Relaxed point defects in SnSrSe2 (Pmn21)

Each is one defect in a periodic cell, named by the atoms that it adds and removes. Nearby atoms may have rearranged, and its site needn't be the most stable one. Unless it was free, the lattice is the bulk crystal's, which may come from another functional.

One interstitial H atom (HSe24Sn12Sr12, charge +1), loosely relaxed in r2SCAN:
49
Lattice="4.3322 0 -8.8513 8.6645 0 8.8513 0 -12.3847 4.4257" pbc="T T T"
H 5.101 -1.426 -5.47
Se 3.926 -1.506 -4.426
Se 4.347 -7.752 -4.309
Sr 4.305 -4.617 -4.32
Sn 4.335 -10.767 -4.242
Se 6.557 -10.872 -2.464
Sr 6.514 -7.786 -2.116
Se 2.128 -4.588 -2.079
Se 6.479 -4.611 -2.112
Sn 6.548 -1.538 -2.066
Sn 2.016 -1.561 -1.903
Se 8.553 -1.512 -0.208
Se 4.207 -1.531 -0.097
Se 4.347 -7.78 0.115
Se 8.684 -7.759 0.107
Sr 4.324 -4.629 0.092
Sr 8.636 -4.6 0.096
Sn 4.305 -10.723 0.211
Sn 8.695 -10.741 0.17
Se 6.513 -10.859 1.987
Se 10.845 -10.853 2.005
Se 2.157 -10.83 2.02
Sn 2.531 -1.51 2.15
Sr 2.171 -7.752 2.319
Sr 6.521 -7.773 2.313
Sr 10.838 -7.773 2.319
Se 2.159 -4.565 2.316
Se 6.475 -4.603 2.326
Se 10.791 -4.608 2.333
Sn 6.542 -1.552 2.386
Sn 10.664 -1.559 2.362
Se 4.284 -1.51 4.239
Se 8.566 -1.515 4.273
Se 4.355 -7.752 4.533
Se 8.681 -7.753 4.538
Sr 4.313 -4.594 4.524
Sr 8.639 -4.602 4.533
Sn 4.384 -10.702 4.574
Sn 8.673 -10.742 4.599
Se 10.825 -10.855 6.427
Se 6.513 -10.846 6.426
Sr 6.516 -7.765 6.742
Sr 10.832 -7.771 6.74
Se 6.472 -4.598 6.753
Sn 6.499 -1.552 6.805
Se 8.529 -1.513 8.721
Sn 8.674 -10.74 9.033
Se 8.68 -7.747 8.97
Sr 8.628 -4.598 8.972

One interstitial H atom (HSe24Sn12Sr12, charge -1), loosely relaxed in r2SCAN:
49
Lattice="4.3322 0 -8.8513 8.6645 0 8.8513 0 -12.3847 4.4257" pbc="T T T"
Se 4.287 -1.489 -4.564
Sn 4.344 -10.826 -4.298
Se 4.359 -7.735 -4.325
Sr 4.329 -4.582 -4.321
Se 6.483 -10.866 -2.467
Sr 6.534 -7.772 -2.132
Se 2.132 -4.601 -2.113
Se 6.505 -4.604 -2.116
Sn 6.496 -1.556 -1.99
Sn 2.192 -1.541 -2.032
Se 8.672 -1.506 -0.188
Se 4.29 -1.49 -0.102
Sn 8.674 -10.827 0.141
Se 4.353 -7.751 0.077
Se 8.688 -7.769 0.105
Sr 4.311 -4.583 0.072
Sr 8.664 -4.597 0.112
Sn 4.347 -10.829 0.158
Se 10.826 -10.888 1.949
Se 2.186 -10.85 1.978
Se 6.51 -10.888 1.986
Se 6.478 -4.802 2.182
Sr 2.212 -7.768 2.318
Sr 6.512 -7.846 2.313
Sr 10.845 -7.79 2.307
Se 2.183 -4.615 2.347
Se 10.804 -4.622 2.365
Sn 2.098 -1.532 2.361
Sn 10.893 -1.537 2.384
Sn 6.468 -1.906 2.892
Se 3.966 -1.45 4.339
Se 8.927 -1.432 4.336
H 6.47 -3.022 4.433
Se 4.368 -7.71 4.537
Se 8.689 -7.717 4.523
Sr 4.42 -4.542 4.54
Sr 8.559 -4.534 4.537
Sn 4.396 -10.901 4.619
Sn 8.651 -10.863 4.608
Se 6.525 -10.878 6.416
Se 10.852 -10.861 6.4
Sr 6.532 -7.816 6.736
Sr 10.835 -7.768 6.721
Sn 6.475 -1.615 6.82
Se 6.5 -4.693 6.865
Se 8.587 -1.493 8.605
Sn 8.698 -10.839 8.999
Se 8.705 -7.72 8.971
Sr 8.67 -4.582 8.999

One interstitial H atom (HSe24Sn12Sr12, atomic moments summing to 0.7 μB), relaxed in r2SCAN:
49
Lattice="4.3322 0 -8.8513 8.6645 0 8.8513 0 -12.3847 4.4257" pbc="T T T"
H 5.509 -1.465 -5.407
Se 4.337 -7.724 -4.313
Sr 4.305 -4.561 -4.303
Se 3.76 -1.496 -4.27
Sn 4.3 -10.869 -4.247
Se 6.528 -10.911 -2.476
Sn 6.559 -1.539 -2.16
Sr 6.491 -7.805 -2.121
Se 6.475 -4.651 -2.097
Se 2.131 -4.571 -2.068
Sn 2.193 -1.535 -1.929
Se 4.501 -1.491 -0.316
Se 8.538 -1.486 -0.242
Sn 8.679 -10.777 0.15
Se 4.335 -7.765 0.116
Se 8.675 -7.747 0.103
Sr 4.323 -4.582 0.101
Sr 8.626 -4.577 0.105
Sn 4.281 -10.82 0.183
Se 6.491 -10.872 1.969
Se 2.149 -10.832 2.004
Se 10.816 -10.842 1.993
Sn 2.436 -1.535 2.156
Sr 2.157 -7.754 2.322
Sr 6.505 -7.781 2.307
Sr 10.838 -7.764 2.324
Se 2.149 -4.587 2.336
Se 6.471 -4.619 2.338
Se 10.784 -4.6 2.349
Sn 6.524 -1.543 2.345
Sn 10.685 -1.544 2.449
Se 4.345 -1.488 4.121
Se 8.461 -1.484 4.316
Se 4.349 -7.749 4.531
Se 8.671 -7.733 4.533
Sr 4.307 -4.577 4.542
Sn 4.371 -10.757 4.558
Sn 8.664 -10.785 4.583
Sr 8.627 -4.577 4.557
Se 6.502 -10.842 6.41
Se 10.803 -10.84 6.426
Sr 6.511 -7.759 6.739
Sr 10.833 -7.753 6.739
Se 6.462 -4.602 6.774
Sn 6.487 -1.538 6.862
Se 8.376 -1.481 8.849
Sn 8.656 -10.801 9.029
Se 8.671 -7.718 8.965
Sr 8.627 -4.558 8.979
